Relaxed structures from a DFT study of an adlayer of CH2CHCH2 on Mo(111)

They can include metastable forms and reference structures, such as a clean host or a free molecule. Learned potentials proposed many of the starting structures, and made any amorphous part.

A slab (C21H35Mo84), relaxed in rev-vdW-DF2 with the first 42 atoms held:
140
Lattice="11.7814 0 0 -5.8907 10.203 0 0 0 27.5" pbc="T T F"
Mo 9.257 0.486 6
Mo 1.683 1.943 6
Mo 5.891 3.401 6
Mo -1.683 4.859 6
Mo 2.525 6.316 6
Mo 6.732 7.774 6
Mo -0.841 9.231 6
Mo 6.732 0.972 6.909
Mo -0.841 2.429 6.909
Mo 3.366 3.887 6.909
Mo 7.574 5.344 6.909
Mo 0 6.802 6.909
Mo 4.208 8.26 6.909
Mo -3.366 9.717 6.909
Mo 0 0 7.818
Mo 4.208 1.458 7.818
Mo 8.415 2.915 7.818
Mo 0.842 4.373 7.818
Mo 5.049 5.83 7.818
Mo -2.525 7.288 7.818
Mo 1.683 8.745 7.818
Mo 9.257 0.486 8.727
Mo 1.683 1.943 8.727
Mo 5.891 3.401 8.727
Mo -1.683 4.859 8.727
Mo 2.525 6.316 8.727
Mo 6.732 7.774 8.727
Mo -0.841 9.231 8.727
Mo 6.732 0.972 9.636
Mo -0.841 2.429 9.636
Mo 3.366 3.887 9.636
Mo 7.574 5.344 9.636
Mo 0 6.802 9.636
Mo 4.208 8.26 9.636
Mo -3.366 9.717 9.636
Mo 0 0 10.545
Mo 4.208 1.458 10.545
Mo 8.415 2.915 10.545
Mo 0.842 4.373 10.545
Mo 5.049 5.83 10.545
Mo -2.525 7.288 10.545
Mo 1.683 8.745 10.545
Mo 9.245 0.493 11.462
Mo 1.683 1.945 11.468
Mo 5.899 3.396 11.481
Mo -1.679 4.855 11.469
Mo 2.53 6.31 11.46
Mo 6.732 7.765 11.463
Mo -0.846 9.229 11.471
Mo -0.853 2.426 12.338
Mo 3.376 3.864 12.349
Mo 7.578 5.327 12.35
Mo -0.006 6.804 12.346
Mo 4.213 8.262 12.334
Mo -3.364 9.706 12.336
Mo 6.714 0.97 12.359
Mo 11.766 0.006 13.266
Mo 4.212 1.427 13.307
Mo 8.423 2.9 13.329
Mo 0.862 4.385 13.307
Mo 5.053 5.806 13.316
Mo -2.524 7.279 13.3
Mo 1.668 8.751 13.279
Mo 2.514 6.329 14.119
Mo 9.206 0.47 14.159
Mo 1.7 1.909 14.161
Mo 5.886 3.352 14.217
Mo -1.708 4.877 14.181
Mo 6.751 7.785 14.16
Mo -0.841 9.211 14.156
Mo 4.246 8.262 15.03
Mo -0.786 2.469 15.068
Mo 3.386 3.873 15.115
Mo 7.56 5.294 15.067
Mo 0.007 6.826 15.091
Mo -3.432 9.653 15.109
Mo 6.788 0.952 15.202
Mo 0.776 4.433 15.812
Mo 4.996 5.926 15.841
Mo 11.738 0.009 15.879
Mo 4.216 1.43 15.899
Mo 1.687 8.656 15.918
Mo 8.437 2.856 15.999
Mo -2.602 7.261 15.97
H 3.77 8.539 16.957
C 7.232 5.93 17.115
H -0.138 7.05 17.074
C 10.568 1.793 17.178
C 3.486 4.53 17.242
C 3.928 7.426 17.249
C -0.186 2.844 17.299
C -0.077 5.928 17.321
H 2.921 6.973 17.319
C -2.773 9.33 17.307
C -4.159 9.823 17.33
H -1.129 5.603 17.425
H 6.251 6.386 17.444
H -2.003 10.124 17.364
C 6.6 0.051 17.473
C 7.345 1.317 17.46
H 9.566 2.235 17.458
C 3.288 3.121 17.529
C 7.357 4.539 17.544
H 5.517 0.127 17.585
H 2.617 5.127 17.551
H 7.967 6.598 17.63
H 2.255 2.835 17.704
H 6.408 4.037 17.744
H 4.397 4.94 17.747
C 10.752 0.478 17.793
H 1.648 0.613 17.803
H 0.718 2.428 17.757
H -4.813 9.091 17.835
H 8.308 1.118 17.937
H -0.558 3.684 17.893
H 6.804 2.09 18.007
C 4.258 2.208 18.009
C -2.343 8.14 18.008
C 1.284 9.057 18.019
H 3.927 10.144 17.976
C 8.525 3.945 18.059
H -2.376 4.586 18.139
H 5.229 2.629 18.274
H -1.296 8.127 18.316
H 0.601 8.346 18.488
C 0.601 5.891 18.631
C 4.564 7.525 18.579
H 5.42 8.206 18.64
H 2.227 9.15 18.573
H 11.406 0.46 18.675
H 3.91 1.447 18.716
H 1.561 6.412 18.692
H -3 7.792 18.816
H 8.423 3.218 18.871
H 3.39 6.154 19.736
C 4.227 6.854 19.698
H -0.807 4.789 19.812
C 0.16 5.295 19.756
H 4.806 6.977 20.614
H 0.762 5.304 20.666

A slab (C24H40Mo84), relaxed in rev-vdW-DF2 with the first 42 atoms held:
148
Lattice="11.7814 0 0 -5.8907 10.203 0 0 0 27.5" pbc="T T F"
Mo 9.257 0.486 6
Mo 1.683 1.943 6
Mo 5.891 3.401 6
Mo -1.683 4.859 6
Mo 2.525 6.316 6
Mo 6.732 7.774 6
Mo -0.841 9.231 6
Mo 6.732 0.972 6.909
Mo -0.841 2.429 6.909
Mo 3.366 3.887 6.909
Mo 7.574 5.344 6.909
Mo 0 6.802 6.909
Mo 4.208 8.26 6.909
Mo -3.366 9.717 6.909
Mo 0 0 7.818
Mo 4.208 1.458 7.818
Mo 8.415 2.915 7.818
Mo 0.842 4.373 7.818
Mo 5.049 5.83 7.818
Mo -2.525 7.288 7.818
Mo 1.683 8.745 7.818
Mo 9.257 0.486 8.727
Mo 1.683 1.943 8.727
Mo 5.891 3.401 8.727
Mo -1.683 4.859 8.727
Mo 2.525 6.316 8.727
Mo 6.732 7.774 8.727
Mo -0.841 9.231 8.727
Mo 6.732 0.972 9.636
Mo -0.841 2.429 9.636
Mo 3.366 3.887 9.636
Mo 7.574 5.344 9.636
Mo 0 6.802 9.636
Mo 4.208 8.26 9.636
Mo -3.366 9.717 9.636
Mo 0 0 10.545
Mo 4.208 1.458 10.545
Mo 8.415 2.915 10.545
Mo 0.842 4.373 10.545
Mo 5.049 5.83 10.545
Mo -2.525 7.288 10.545
Mo 1.683 8.745 10.545
Mo 9.24 0.482 11.468
Mo 1.679 1.948 11.458
Mo 5.889 3.402 11.478
Mo -1.682 4.854 11.472
Mo 2.522 6.307 11.463
Mo 6.733 7.763 11.471
Mo -0.835 9.243 11.467
Mo -0.864 2.427 12.33
Mo 3.374 3.887 12.34
Mo 7.577 5.326 12.34
Mo 4.203 8.236 12.32
Mo 6.726 0.993 12.376
Mo -0.004 6.804 12.379
Mo -3.348 9.71 12.363
Mo 4.209 1.472 13.32
Mo 8.389 2.908 13.316
Mo 0.845 4.37 13.31
Mo 5.053 5.81 13.317
Mo -2.509 7.28 13.286
Mo 1.663 8.743 13.286
Mo 5.869 10.193 13.26
Mo 9.215 0.462 14.127
Mo 1.673 1.915 14.092
Mo 6.735 7.743 14.136
Mo 5.878 3.39 14.191
Mo -1.717 4.846 14.204
Mo 2.534 6.304 14.175
Mo -0.837 9.254 14.183
Mo 4.188 8.213 15.024
Mo -0.834 2.444 15.055
Mo 3.346 3.908 15.078
Mo 7.551 5.383 15.103
Mo 0.025 6.761 15.11
Mo -3.373 9.702 15.067
Mo 6.681 0.975 15.219
Mo 0.816 4.308 15.848
Mo 1.669 8.786 15.828
Mo 5.901 10.116 15.767
Mo -2.429 7.379 15.908
Mo 3.996 1.493 15.985
Mo 8.446 2.821 16.033
Mo 5.023 5.862 16.054
H 1.331 1.399 17.051
C 4.881 8.115 17.09
H 10.74 0.724 17.231
C 10.348 1.786 17.156
C 2.841 3.495 17.159
C 7.04 5.234 17.245
C 7.847 6.412 17.156
H 2.604 0.167 17.286
C -0.458 2.897 17.286
H 0.15 6.863 17.283
C 1.5 0.366 17.396
H 2.428 6.819 17.39
H 7.338 7.353 17.395
H 5.739 8.764 17.429
C 0.757 10.12 17.353
C 5.849 1.15 17.491
H 6.459 2.057 17.545
H 2.828 2.438 17.526
H -1.054 5.564 17.517
C 0.03 5.753 17.46
H 0.138 9.222 17.531
H 4.966 3.507 17.586
C 4.089 4.152 17.558
H 5.121 7.128 17.608
C 3.594 8.599 17.569
H -1.44 9.117 17.638
H 1.965 3.948 17.689
H 6.038 5.449 17.679
H -2.978 6.281 17.714
C 2.418 7.849 17.735
H -0.992 3.715 17.771
C 7.671 4.021 17.759
C 9.129 1.895 17.921
H 0.41 2.622 17.9
C -2.083 8.302 17.943
H 3.614 9.59 18.03
H 8.587 0.97 18.075
H -3.105 8.667 18.073
H 1.546 10.126 18.113
C 4.615 1.222 18.183
H 8.579 4.302 18.321
C 4.214 5.343 18.288
H 7.041 3.433 18.444
H 4.219 0.321 18.644
H 3.334 5.896 18.582
H 1.742 8.103 18.557
C 1.058 0.242 18.805
H 4.408 2.119 18.767
H 9.172 2.507 18.827
C 0.642 5.45 18.779
H 1.655 5.811 18.945
H 0.037 0.615 18.966
H 5.012 5.409 19.036
C -1.63 7.633 19.16
H -0.55 7.59 19.331
H -0.939 4.413 19.789
C 0.091 4.775 19.805
H -3.185 9.626 19.929
C -4.203 10.007 19.91
H -3.511 7.084 20.017
C -2.42 7.068 20.097
H 0.668 4.576 20.71
H -4.728 10.025 20.867
H -1.992 6.581 20.973

A slab (C24H40Mo84), relaxed in rev-vdW-DF2 with the first 42 atoms held:
148
Lattice="11.7814 0 0 -5.8907 10.203 0 0 0 27.5" pbc="T T F"
Mo 9.257 0.486 6
Mo 1.683 1.943 6
Mo 5.891 3.401 6
Mo -1.683 4.859 6
Mo 2.525 6.316 6
Mo 6.732 7.774 6
Mo -0.841 9.231 6
Mo 6.732 0.972 6.909
Mo -0.841 2.429 6.909
Mo 3.366 3.887 6.909
Mo 7.574 5.344 6.909
Mo 0 6.802 6.909
Mo 4.208 8.26 6.909
Mo -3.366 9.717 6.909
Mo 0 0 7.818
Mo 4.208 1.458 7.818
Mo 8.415 2.915 7.818
Mo 0.842 4.373 7.818
Mo 5.049 5.83 7.818
Mo -2.525 7.288 7.818
Mo 1.683 8.745 7.818
Mo 9.257 0.486 8.727
Mo 1.683 1.943 8.727
Mo 5.891 3.401 8.727
Mo -1.683 4.859 8.727
Mo 2.525 6.316 8.727
Mo 6.732 7.774 8.727
Mo -0.841 9.231 8.727
Mo 6.732 0.972 9.636
Mo -0.841 2.429 9.636
Mo 3.366 3.887 9.636
Mo 7.574 5.344 9.636
Mo 0 6.802 9.636
Mo 4.208 8.26 9.636
Mo -3.366 9.717 9.636
Mo 0 0 10.545
Mo 4.208 1.458 10.545
Mo 8.415 2.915 10.545
Mo 0.842 4.373 10.545
Mo 5.049 5.83 10.545
Mo -2.525 7.288 10.545
Mo 1.683 8.745 10.545
Mo 9.24 0.481 11.47
Mo 1.676 1.946 11.451
Mo 5.892 3.409 11.473
Mo -1.683 4.853 11.472
Mo 2.519 6.31 11.463
Mo 6.733 7.763 11.471
Mo -0.837 9.236 11.464
Mo -0.867 2.425 12.329
Mo 3.368 3.893 12.336
Mo 7.58 5.33 12.343
Mo 4.207 8.238 12.321
Mo 6.73 0.996 12.365
Mo -0.006 6.804 12.384
Mo -3.353 9.706 12.368
Mo 4.213 1.474 13.282
Mo 8.394 2.911 13.317
Mo 0.836 4.363 13.301
Mo 5.046 5.82 13.313
Mo -2.51 7.271 13.291
Mo 1.664 8.746 13.28
Mo 5.861 10.194 13.274
Mo 9.235 0.465 14.138
Mo 1.664 1.903 14.091
Mo 5.878 3.402 14.172
Mo -1.721 4.846 14.209
Mo 2.515 6.306 14.176
Mo 6.73 7.752 14.154
Mo -0.838 9.257 14.173
Mo -0.824 2.426 15.048
Mo 4.186 8.222 15.027
Mo -3.363 9.701 15.038
Mo 3.328 3.919 15.056
Mo 7.536 5.394 15.102
Mo 0.013 6.752 15.115
Mo 6.695 1.005 15.192
Mo 0.804 4.283 15.848
Mo 1.638 8.778 15.812
Mo 4.018 1.472 15.886
Mo 5.956 10.063 15.89
Mo 8.471 2.859 16.042
Mo -2.401 7.421 15.963
Mo 4.97 5.833 16.052
C 2.77 3.415 17.105
C 7.768 6.515 17.084
C 4.75 8.043 17.105
H 10.469 0.628 17.161
C 10.341 1.742 17.172
C -0.228 2.597 17.213
C 6.984 5.332 17.224
C 6.719 0.034 17.29
H -0.012 6.725 17.335
H 7.268 7.471 17.284
H 2.708 2.323 17.362
H 2.287 6.753 17.41
H 0.248 9.298 17.412
C 5.829 1.177 17.495
H 0.666 2.044 17.501
C 4.028 4.036 17.526
H -1.107 5.329 17.542
C -0.041 5.616 17.522
H 5.581 8.691 17.477
H 4.9 3.387 17.579
H -3.05 6.4 17.645
H 4.962 7.056 17.633
C 3.455 8.54 17.55
H 6.349 2.103 17.738
H 1.91 3.855 17.672
C 7.672 4.131 17.71
H 5.991 5.516 17.698
C 2.279 7.791 17.727
H -0.416 3.42 17.905
H 7.551 0.047 18
C 4.506 1.054 18.018
C 9.208 2.091 17.98
H -2.683 8.91 18.044
H 3.489 9.528 18.018
H 1.919 0.57 18.054
C -1.926 8.119 18.121
H -0.926 8.547 18.072
C -4.821 10.08 18.104
C 4.139 5.238 18.246
H -4.417 9.072 18.242
H 4.176 0.066 18.323
H 8.564 1.279 18.315
H 8.553 4.454 18.287
H 7.058 3.517 18.386
H 3.24 5.775 18.517
H 1.596 8.065 18.537
H 4.176 1.843 18.698
H 9.391 2.812 18.782
C 0.57 5.364 18.849
H 4.912 5.298 19.02
H 1.546 5.811 19.039
C 0.179 0.205 19.232
H 0.019 1.271 19.431
C -2.069 7.346 19.361
H -1.164 6.845 19.711
H -0.952 4.205 19.819
C 0.052 4.638 19.86
H -4.127 7.67 19.873
H 5.539 8.456 19.936
C 5.436 9.539 20.044
C -3.178 7.186 20.112
H 0.614 4.481 20.781
H 4.8 9.888 20.858
H -3.151 6.585 21.022

A slab (C24H40Mo84), relaxed in rev-vdW-DF2 with the first 42 atoms held:
148
Lattice="11.7814 0 0 -5.8907 10.203 0 0 0 27.5" pbc="T T F"
Mo 9.257 0.486 6
Mo 1.683 1.943 6
Mo 5.891 3.401 6
Mo -1.683 4.859 6
Mo 2.525 6.316 6
Mo 6.732 7.774 6
Mo -0.841 9.231 6
Mo 6.732 0.972 6.909
Mo -0.841 2.429 6.909
Mo 3.366 3.887 6.909
Mo 7.574 5.344 6.909
Mo 0 6.802 6.909
Mo 4.208 8.26 6.909
Mo -3.366 9.717 6.909
Mo 0 0 7.818
Mo 4.208 1.458 7.818
Mo 8.415 2.915 7.818
Mo 0.842 4.373 7.818
Mo 5.049 5.83 7.818
Mo -2.525 7.288 7.818
Mo 1.683 8.745 7.818
Mo 9.257 0.486 8.727
Mo 1.683 1.943 8.727
Mo 5.891 3.401 8.727
Mo -1.683 4.859 8.727
Mo 2.525 6.316 8.727
Mo 6.732 7.774 8.727
Mo -0.841 9.231 8.727
Mo 6.732 0.972 9.636
Mo -0.841 2.429 9.636
Mo 3.366 3.887 9.636
Mo 7.574 5.344 9.636
Mo 0 6.802 9.636
Mo 4.208 8.26 9.636
Mo -3.366 9.717 9.636
Mo 0 0 10.545
Mo 4.208 1.458 10.545
Mo 8.415 2.915 10.545
Mo 0.842 4.373 10.545
Mo 5.049 5.83 10.545
Mo -2.525 7.288 10.545
Mo 1.683 8.745 10.545
Mo 9.251 0.485 11.457
Mo 1.684 1.94 11.471
Mo 5.882 3.397 11.458
Mo -1.676 4.861 11.461
Mo 2.534 6.316 11.469
Mo 6.729 7.769 11.469
Mo -0.846 9.24 11.47
Mo 7.571 5.344 12.321
Mo -3.381 9.707 12.343
Mo 6.749 0.975 12.366
Mo -0.848 2.41 12.368
Mo 3.373 3.897 12.354
Mo 0.009 6.804 12.364
Mo 4.202 8.272 12.373
Mo 4.194 1.456 13.297
Mo 8.417 2.913 13.263
Mo 0.848 4.369 13.258
Mo 5.059 5.839 13.298
Mo -2.522 7.287 13.276
Mo 1.686 8.761 13.281
Mo 5.87 10.197 13.266
Mo -1.709 4.858 14.131
Mo -0.852 9.227 14.12
Mo 9.237 0.459 14.232
Mo 1.686 1.913 14.159
Mo 5.875 3.358 14.165
Mo 2.516 6.364 14.197
Mo 6.747 7.803 14.187
Mo 3.4 3.91 15.022
Mo 7.567 5.322 15.021
Mo 6.715 1.015 15.086
Mo -0.871 2.403 15.057
Mo 0.005 6.788 15.088
Mo 4.218 8.219 15.145
Mo -3.403 9.7 15.067
Mo 0.788 4.359 15.838
Mo 5.096 5.808 15.81
Mo 0.024 0.026 15.893
Mo 8.334 2.895 15.901
Mo -2.555 7.329 15.894
Mo 1.618 8.776 15.907
Mo 4.213 1.395 16.167
H 2.642 4.138 16.839
H -0.07 9.078 16.75
C 2.596 2.92 16.91
H 1.551 2.567 16.977
C -0.045 10.201 17.049
H -1.828 3.751 17.149
C 7.051 4.947 17.121
H 3.936 8.223 17.231
H -1.945 8.504 17.218
C -2.449 9.551 17.194
C -0.778 3.427 17.28
H -1.228 6.13 17.28
H 5.041 3.745 17.434
H 7.081 3.876 17.427
C -0.159 5.857 17.388
C 4.692 7.381 17.352
H 6.117 5.325 17.612
C 8.208 5.666 17.63
H 6.656 0.278 17.731
C 4.571 0.09 17.766
C 0.027 4.497 17.836
H 5.604 7.817 17.766
H -0.723 2.503 17.854
C 4.778 2.82 17.937
H 3.225 5.833 17.914
H -4.358 7.655 17.941
H -3.297 9.537 17.886
H 10.844 0.461 17.966
H 8.965 1.198 18.022
C 8.325 2.089 18.05
C 3.413 2.502 18.007
H -2.756 5.03 17.976
H 0.393 6.587 17.969
C -3.484 7.005 17.997
C 0.158 0.236 18.073
H 0.717 1.19 18.081
H 7.277 1.762 18.054
H 2.201 7.326 18.093
C 4.138 6.346 18.249
C 1.767 8.328 18.174
H 0.715 8.239 18.487
H 5.466 2.468 18.71
H 0.717 4.29 18.662
H 4.57 0.362 18.824
H 2.986 1.889 18.804
H -2.743 7.283 18.752
H 3.55 9.223 19.093
C 8.546 2.907 19.25
C 2.461 9.139 19.176
C -5.479 9.668 19.288
C 4.685 5.947 19.42
H 7.758 3.638 19.482
H 5.598 8.857 19.503
H 5.576 6.43 19.83
H 10.384 2.11 20
H 4.259 5.121 19.99
H 2.137 0.459 20.074
C 9.574 2.837 20.117
C 1.863 9.778 20.199
C -4.479 9.851 20.173
H 0.782 9.711 20.353
H 8.318 0.19 20.9
H 9.62 3.489 20.99
H -4.367 9.199 21.04

A slab (C24H40Mo84), relaxed in rev-vdW-DF2 with the first 42 atoms held:
148
Lattice="11.7814 0 0 -5.8907 10.203 0 0 0 27.5" pbc="T T F"
Mo 9.257 0.486 6
Mo 1.683 1.943 6
Mo 5.891 3.401 6
Mo -1.683 4.859 6
Mo 2.525 6.316 6
Mo 6.732 7.774 6
Mo -0.841 9.231 6
Mo 6.732 0.972 6.909
Mo -0.841 2.429 6.909
Mo 3.366 3.887 6.909
Mo 7.574 5.344 6.909
Mo 0 6.802 6.909
Mo 4.208 8.26 6.909
Mo -3.366 9.717 6.909
Mo 0 0 7.818
Mo 4.208 1.458 7.818
Mo 8.415 2.915 7.818
Mo 0.842 4.373 7.818
Mo 5.049 5.83 7.818
Mo -2.525 7.288 7.818
Mo 1.683 8.745 7.818
Mo 9.257 0.486 8.727
Mo 1.683 1.943 8.727
Mo 5.891 3.401 8.727
Mo -1.683 4.859 8.727
Mo 2.525 6.316 8.727
Mo 6.732 7.774 8.727
Mo -0.841 9.231 8.727
Mo 6.732 0.972 9.636
Mo -0.841 2.429 9.636
Mo 3.366 3.887 9.636
Mo 7.574 5.344 9.636
Mo 0 6.802 9.636
Mo 4.208 8.26 9.636
Mo -3.366 9.717 9.636
Mo 0 0 10.545
Mo 4.208 1.458 10.545
Mo 8.415 2.915 10.545
Mo 0.842 4.373 10.545
Mo 5.049 5.83 10.545
Mo -2.525 7.288 10.545
Mo 1.683 8.745 10.545
Mo 9.245 0.482 11.475
Mo 1.674 1.954 11.454
Mo 5.889 3.399 11.469
Mo -1.687 4.841 11.471
Mo 2.517 6.318 11.469
Mo 6.735 7.765 11.455
Mo -0.833 9.239 11.465
Mo 3.362 3.895 12.334
Mo 7.565 5.318 12.334
Mo 4.206 8.248 12.327
Mo 6.734 0.985 12.382
Mo -0.86 2.424 12.36
Mo -0.002 6.798 12.381
Mo -3.35 9.714 12.354
Mo 4.213 1.474 13.285
Mo 8.386 2.887 13.335
Mo 0.831 4.374 13.31
Mo 5.051 5.819 13.284
Mo -2.505 7.274 13.259
Mo 1.669 8.754 13.301
Mo 5.875 10.2 13.273
Mo 9.243 0.475 14.138
Mo 1.666 1.924 14.111
Mo 6.739 7.743 14.119
Mo 5.861 3.392 14.153
Mo -1.734 4.835 14.198
Mo 2.535 6.324 14.19
Mo -0.829 9.243 14.185
Mo 4.23 8.236 15.032
Mo -3.362 9.683 15.002
Mo -0.823 2.419 15.103
Mo 3.315 3.933 15.061
Mo 7.58 5.362 15.072
Mo -0.01 6.767 15.106
Mo 6.659 0.99 15.271
Mo 1.701 8.8 15.848
Mo 3.965 1.462 15.875
Mo 0.75 4.345 15.852
Mo -2.581 7.278 15.88
Mo -5.652 9.992 15.935
Mo 5.002 5.835 15.959
Mo 8.258 2.9 16.134
H 10.502 1.13 16.439
C 10.162 2.092 17.063
C 2.699 3.513 17.137
C 4.989 8.039 17.058
H 6.103 4.647 17.226
C 7.199 4.685 17.248
C 7.865 6.015 17.217
C -0.614 3.139 17.326
H 0.281 7.003 17.254
H 2.601 2.43 17.377
H 2.487 6.885 17.403
H 5.903 8.62 17.407
C 0.67 10.083 17.394
C 5.664 1.04 17.53
C 3.995 4.057 17.535
C 0.091 5.905 17.457
H 5.212 7.028 17.536
H 0.112 9.134 17.508
H 4.794 3.317 17.592
H -0.997 5.803 17.57
C 3.754 8.585 17.601
H -1.457 8.771 17.62
H 8.637 0.761 17.658
H -1.16 3.988 17.746
H 1.851 4.007 17.674
H 7.252 6.808 17.67
H 6.205 1.947 17.796
H -2.994 5.907 17.809
C 2.533 7.911 17.763
C 9.13 1.69 17.911
C -2.278 8.132 17.94
H -3.223 8.701 17.941
C 4.318 1.002 18.012
H 0.145 2.801 18.045
C 0.729 0.347 18.116
H 1.326 1.267 18.098
H 3.852 9.561 18.085
H -0.336 0.635 18.208
C 7.704 3.706 18.162
C 4.298 5.281 18.163
H 1.419 10.132 18.196
H 3.87 0.053 18.297
H 3.504 5.93 18.51
H 1.889 8.181 18.605
H 4.025 1.827 18.666
H 7.004 3.115 18.758
H 8.569 4.029 18.751
H 5.177 5.298 18.816
C 0.728 5.575 18.757
H 1.781 5.824 18.872
H 9.115 1.993 18.958
C -1.989 7.468 19.201
C -4.847 9.771 19.327
H -0.928 7.365 19.448
H 6.39 8.824 19.465
H -0.908 4.72 19.844
C 0.152 4.981 19.819
H -3.941 7.014 19.971
C -2.858 6.955 20.099
H 2.423 0.893 20.255
C -4.014 10.152 20.309
H 0.74 4.746 20.707
H -2.498 6.481 21.013
H -3.841 9.528 21.186
